Relaxed crystal structures

PdAg (R-3m), relaxed in r2SCAN:
{"group": "R-3m", "cell": {"a": 2.823, "c": 27.771}, "sites": [["Ag", "6c", 0, 0, 0.1234], ["Pd", "6c", 0, 0, 0.3739]]}

Pd2AuHg (P4/mmm), relaxed in r2SCAN:
{"group": "P4/mmm", "cell": {"a": 4.324, "c": 3.601}, "sites": [["Pd", "2e", 0, 0.5, 0.5], ["Au", "1a", 0, 0, 0], ["Hg", "1c", 0.5, 0.5, 0]]}

Pd2AuHg (P4/mmm), relaxed in r2SCAN:
{"group": "P4/mmm", "cell": {"a": 3.113, "c": 6.953}, "sites": [["Au", "1a", 0, 0, 0], ["Hg", "1b", 0, 0, 0.5], ["Pd", "2h", 0.5, 0.5, 0.2473]]}
